Relaxed structures: Fm-3m Cs2GeF6(111) on P-3m1 Pd3P2S8(0001)

4 cells of Cs2GeF6(111) on 3 of Pd3P2S8(0001), with [10-1] along [1-100]; the film is strained by −4.9% and −4.9% in the plane and +4.5% along its normal. The learned potential PET-MAD placed the film on the substrate, for up to three pairs of terminations. DFT then relaxed up to 6 Å on each side of the interface, with the rest of the substrate held and the rest of the film rigid, and the same atoms of each slab alone.

The interface (32 Cs, 96 F, 16 Ge, 18 P, 27 Pd and 72 S atoms), relaxed in r2SCAN+rVV10:
261
Lattice="0 11.8874 0 -10.2948 -5.9437 0 0 0 60.48" pbc="T T F"
S -6.867 -3.965 7.818
S -3.435 1.979 7.818
S -0.004 7.923 7.818
P -6.863 -3.958 9.716
P -3.431 1.985 9.716
P 0 7.929 9.716
S -8.452 -4.874 10.783
S -6.861 -2.127 10.783
S -8.709 1.069 10.786
S -5.021 1.07 10.783
S -1.845 1.069 10.786
S -10.293 3.817 10.783
S -3.429 3.817 10.783
S -5.277 7.013 10.786
S -1.589 7.013 10.783
Pd -8.584 -2.967 12.137
Pd -5.146 -2.968 12.142
Pd -3.435 0 12.139
Pd -8.578 2.976 12.142
Pd -5.152 2.977 12.137
Pd -1.714 2.975 12.142
Pd -6.866 5.944 12.139
Pd -0.003 5.944 12.139
Pd -1.72 8.921 12.137
S -8.71 -1.062 13.49
S -5.019 -1.063 13.495
S -1.847 -1.062 13.49
S -6.862 2.13 13.491
S 0.001 2.13 13.491
S -8.451 4.881 13.495
S -5.279 4.881 13.49
S -1.588 4.881 13.495
S -3.431 8.074 13.491
P -3.432 -1.981 14.553
P -6.863 3.962 14.553
P 0 3.962 14.553
S -6.863 -3.962 15.077
S -3.432 1.981 15.077
S 0 7.925 15.077
S -3.432 -1.981 16.459
S -6.863 3.962 16.459
S 0 3.962 16.459
P -6.863 -3.962 16.983
P -3.432 1.981 16.983
P 0 7.925 16.983
S -8.449 -4.878 18.037
S -6.863 -2.131 18.037
S -8.709 1.065 18.037
S -5.018 1.065 18.037
S -1.845 1.065 18.037
S -3.432 3.813 18.037
S -5.277 7.009 18.037
S -1.586 7.009 18.037
S 0 9.756 18.037
Pd -8.579 -2.972 19.398
Pd -5.147 -2.972 19.398
Pd -3.432 0 19.398
Pd -8.579 2.972 19.398
Pd -5.147 2.972 19.398
Pd -1.716 2.972 19.398
Pd -6.863 5.944 19.398
Pd 0 5.944 19.398
Pd -1.716 8.915 19.398
S -8.709 -1.065 20.76
S -5.018 -1.065 20.76
S -1.845 -1.066 20.76
S -6.863 2.131 20.76
S 0 2.131 20.76
S -8.449 4.878 20.76
S -5.277 4.878 20.76
S -1.586 4.878 20.76
S -3.432 8.075 20.76
P -3.432 -1.981 21.814
P -6.863 3.962 21.814
P 0 3.962 21.814
S -6.863 -3.962 22.338
S -3.432 1.981 22.338
S 0 7.925 22.338
S -3.432 -1.981 23.72
S -6.863 3.962 23.72
S 0 3.962 23.72
P -6.863 -3.962 24.244
P -3.432 1.981 24.244
P 0 7.925 24.244
S -8.453 -4.872 25.321
S -6.87 -2.131 25.318
S -8.698 1.069 25.285
S -5.013 1.058 25.325
S -1.85 1.06 25.321
S -10.283 3.82 25.283
S -3.437 3.812 25.309
S -5.28 7.003 25.304
S -1.593 7.002 25.263
Pd -8.574 2.974 26.649
Pd -0.004 5.95 26.626
Pd -1.709 8.906 26.621
Pd -8.59 -2.96 26.683
Pd -3.425 -0.019 26.687
Pd -5.152 2.97 26.677
Pd -1.719 2.979 26.671
Pd -6.867 5.94 26.672
Pd -5.141 8.906 26.666
S -8.717 -1.035 28.006
S -6.874 2.125 28.022
S -8.461 4.874 28.015
S -1.607 4.911 27.975
S -3.412 8.029 27.959
S -1.822 10.792 28.007
S -4.973 -1.11 28.087
S -0.011 2.183 28.084
S -5.299 4.867 28.055
P -6.9 3.947 29.111
P -0.029 4.061 29.096
P -3.357 9.811 29.092
S -6.971 3.924 31.007
S -0.079 4.254 30.98
S -3.207 9.63 30.973
Cs -9.767 2.206 33.538
Cs -4.559 5.208 33.585
Cs -9.739 -3.806 33.736
Cs -4.672 -0.691 33.748
F -7.357 0.524 34.048
F -7.258 3.853 34.047
F -9.482 5.134 34.035
F -7.266 6.419 34.039
F -2.154 6.916 33.987
F -4.378 8.196 34.011
F -2.163 9.482 34.013
F -7.339 -2.042 34.062
F -9.572 -0.776 34.053
F -2.159 0.938 34.075
F -4.366 2.247 34.061
F -2.128 3.505 34.065
Ge -2.894 8.187 35.026
Ge -8.091 -0.76 35.075
Ge -2.887 2.234 35.086
Ge -8.005 5.138 35.064
F -8.811 -2.033 36.14
F -6.617 -0.754 36.133
F -8.819 0.519 36.121
F -3.629 0.964 36.146
F -3.624 3.509 36.134
F -8.753 3.875 36.116
F -6.541 5.154 36.122
F -8.747 6.416 36.115
F -3.626 6.902 36.071
F -1.419 8.176 36.072
F -3.626 9.444 36.105
F -1.422 2.224 36.15
Cs -6.326 2.197 36.583
Cs -1.2 5.21 36.577
Cs -6.324 8.152 36.559
Cs -1.164 11.126 36.565
Cs -8.046 -0.761 39.004
Cs -2.899 2.211 39.004
Cs -8.046 5.182 39.004
Cs -2.899 8.154 39.004
F -7.801 -3.701 39.39
F -5.567 -2.477 39.39
F -2.654 -0.729 39.39
F -0.42 0.495 39.39
F -5.624 0.92 39.39
F -7.801 2.243 39.39
F -5.567 3.467 39.39
F -0.477 3.892 39.39
F -2.654 5.215 39.39
F -0.42 6.439 39.39
F -5.624 6.864 39.39
F -0.477 9.836 39.39
Ge -6.33 2.21 40.443
Ge -1.183 5.182 40.443
Ge -6.33 8.153 40.443
Ge -1.183 11.125 40.443
F -7.037 -2.444 41.494
F -10.008 -0.796 41.495
F -1.89 0.528 41.494
F -7.095 0.953 41.494
F -4.86 2.176 41.495
F -7.037 3.5 41.494
F -1.948 3.924 41.494
F -10.008 5.148 41.495
F -1.89 6.472 41.494
F -7.095 6.896 41.494
F -4.86 8.119 41.495
F -1.948 9.868 41.494
Cs -9.762 -3.732 41.882
Cs -4.615 -0.76 41.882
Cs -9.762 2.212 41.882
Cs -4.615 5.184 41.882
Cs -6.331 2.211 44.336
Cs -1.183 5.182 44.336
Cs -6.331 8.154 44.336
Cs -1.183 11.126 44.336
F -9.056 -5.024 44.723
F -8.999 -2.477 44.722
F -3.909 -2.052 44.723
F -6.085 -0.729 44.723
F -3.851 0.495 44.722
F -9.056 0.92 44.723
F -0.938 2.243 44.723
F -8.999 3.467 44.722
F -3.909 3.892 44.723
F -6.085 5.215 44.723
F -3.851 6.439 44.722
F -0.938 8.187 44.723
Ge -9.762 -3.734 45.775
Ge -4.615 -0.762 45.775
Ge -9.762 2.21 45.775
Ge -4.615 5.182 45.775
F -8.292 -3.768 46.828
F -5.38 -2.019 46.827
F -3.144 -0.796 46.828
F -5.321 0.528 46.827
F -0.232 0.953 46.827
F -8.292 2.176 46.828
F -0.174 3.5 46.827
F -5.38 3.925 46.827
F -3.144 5.147 46.828
F -5.321 6.472 46.827
F -0.232 6.896 46.827
F -0.174 9.444 46.827
Cs -8.046 -0.76 47.214
Cs -2.899 2.212 47.214
Cs -8.046 5.184 47.214
Cs -2.899 8.155 47.214
Cs -9.765 -3.729 49.665
Cs -4.618 -0.758 49.665
Cs -9.765 2.214 49.665
Cs -4.618 5.186 49.665
F -7.313 -2.029 50.132
F -9.52 -0.758 50.133
F -7.317 0.517 50.132
F -2.165 0.943 50.132
F -4.373 2.213 50.133
F -2.169 3.489 50.132
F -7.313 3.915 50.132
F -9.52 5.185 50.133
F -7.317 6.46 50.132
F -2.165 6.887 50.132
F -4.373 8.157 50.133
F -2.169 9.432 50.132
Ge -8.05 -0.758 51.187
Ge -2.903 2.214 51.187
Ge -8.05 5.186 51.187
Ge -2.903 8.158 51.187
F -8.788 -2.043 52.21
F -6.568 -0.757 52.211
F -8.789 0.524 52.213
F -3.641 0.929 52.21
F -1.421 2.215 52.211
F -3.642 3.496 52.213
F -8.788 3.901 52.21
F -6.568 5.187 52.211
F -8.789 6.468 52.213
F -3.641 6.873 52.21
F -1.421 8.159 52.211
F -3.642 9.44 52.213
Cs -6.333 2.215 52.636
Cs -1.186 5.187 52.636
Cs -6.333 8.159 52.636
Cs -1.186 11.131 52.636

The strained slab of Fm-3m Cs2GeF6(111) alone (32 Cs, 96 F and 16 Ge atoms), relaxed in r2SCAN+rVV10:
144
Lattice="0 11.8874 0 -10.2948 -5.9437 0 0 0 33.6" pbc="T T F"
Cs -9.765 -3.731 7.277
Cs -4.616 -0.76 7.275
Cs -9.764 2.211 7.271
Cs -4.617 5.182 7.272
F -7.31 -2.044 7.705
F -9.531 -0.762 7.702
F -7.31 0.521 7.702
F -2.162 0.928 7.707
F -4.384 2.21 7.702
F -2.163 3.493 7.704
F -7.309 3.899 7.702
F -9.531 5.181 7.697
F -7.31 6.464 7.697
F -2.161 6.87 7.699
F -4.384 8.152 7.694
F -2.162 9.435 7.695
Ge -8.051 -0.76 8.727
Ge -2.904 2.212 8.728
Ge -8.052 5.183 8.723
Ge -2.903 8.154 8.72
F -8.786 -2.033 9.782
F -6.581 -0.759 9.782
F -8.787 0.514 9.78
F -3.639 0.938 9.782
F -1.436 2.212 9.784
F -3.641 3.484 9.781
F -8.787 3.911 9.778
F -6.583 5.185 9.78
F -8.789 6.457 9.774
F -3.639 6.881 9.775
F -1.434 8.155 9.777
F -3.64 9.428 9.773
Cs -6.336 2.21 10.247
Cs -1.188 5.184 10.248
Cs -6.335 8.154 10.243
Cs -1.188 11.125 10.245
Cs -8.052 -0.77 12.698
Cs -2.905 2.202 12.698
Cs -8.052 5.174 12.698
Cs -2.905 8.146 12.698
F -7.807 -3.71 13.084
F -5.573 -2.485 13.083
F -2.659 -0.738 13.084
F -0.425 0.486 13.083
F -5.63 0.911 13.084
F -7.807 2.234 13.084
F -5.573 3.458 13.083
F -0.483 3.883 13.084
F -2.659 5.206 13.084
F -0.425 6.43 13.083
F -5.63 6.855 13.084
F -0.483 9.827 13.084
Ge -6.336 2.201 14.136
Ge -1.188 5.173 14.136
Ge -6.336 8.145 14.136
Ge -1.188 11.117 14.136
F -7.043 -2.453 15.188
F -10.013 -0.805 15.189
F -1.895 0.519 15.188
F -7.101 0.944 15.188
F -4.866 2.167 15.189
F -7.043 3.491 15.188
F -1.953 3.916 15.188
F -10.013 5.139 15.189
F -1.895 6.463 15.188
F -7.101 6.888 15.188
F -4.866 8.111 15.189
F -1.953 9.859 15.188
Cs -9.768 -3.741 15.575
Cs -4.62 -0.769 15.575
Cs -9.768 2.203 15.575
Cs -4.62 5.175 15.575
Cs -6.336 2.202 18.03
Cs -1.189 5.174 18.03
Cs -6.336 8.145 18.03
Cs -1.189 11.117 18.03
F -9.062 -5.032 18.417
F -9.004 -2.486 18.416
F -3.914 -2.061 18.417
F -6.091 -0.738 18.416
F -3.857 0.486 18.416
F -9.062 0.911 18.417
F -0.943 2.234 18.416
F -9.004 3.458 18.416
F -3.914 3.883 18.417
F -6.091 5.206 18.416
F -3.857 6.43 18.416
F -0.943 8.178 18.416
Ge -9.768 -3.743 19.469
Ge -4.62 -0.771 19.469
Ge -9.768 2.201 19.469
Ge -4.62 5.173 19.469
F -8.297 -3.777 20.521
F -5.385 -2.028 20.52
F -3.15 -0.805 20.521
F -5.327 0.519 20.521
F -0.238 0.944 20.52
F -8.297 2.167 20.521
F -0.179 3.491 20.521
F -5.385 3.916 20.52
F -3.15 5.139 20.521
F -5.327 6.463 20.521
F -0.238 6.888 20.52
F -0.179 9.435 20.521
Cs -8.052 -0.769 20.908
Cs -2.904 2.203 20.908
Cs -8.052 5.175 20.908
Cs -2.904 8.147 20.908
Cs -9.771 -3.738 23.359
Cs -4.624 -0.766 23.359
Cs -9.771 2.205 23.359
Cs -4.624 5.177 23.359
F -7.318 -2.038 23.826
F -9.525 -0.767 23.827
F -7.322 0.508 23.826
F -2.171 0.934 23.826
F -4.378 2.205 23.827
F -2.175 3.48 23.826
F -7.318 3.906 23.826
F -9.525 5.177 23.827
F -7.322 6.452 23.826
F -2.171 6.878 23.826
F -4.378 8.148 23.827
F -2.175 9.424 23.826
Ge -8.056 -0.766 24.881
Ge -2.908 2.205 24.881
Ge -8.056 5.177 24.881
Ge -2.908 8.149 24.881
F -8.794 -2.052 25.903
F -6.574 -0.765 25.904
F -8.795 0.515 25.907
F -3.646 0.92 25.903
F -1.426 2.207 25.904
F -3.647 3.487 25.907
F -8.794 3.892 25.903
F -6.574 5.178 25.904
F -8.795 6.459 25.907
F -3.646 6.864 25.903
F -1.426 8.15 25.904
F -3.647 9.431 25.907
Cs -6.338 2.207 26.329
Cs -1.191 5.178 26.329
Cs -6.338 8.15 26.329
Cs -1.191 11.122 26.329
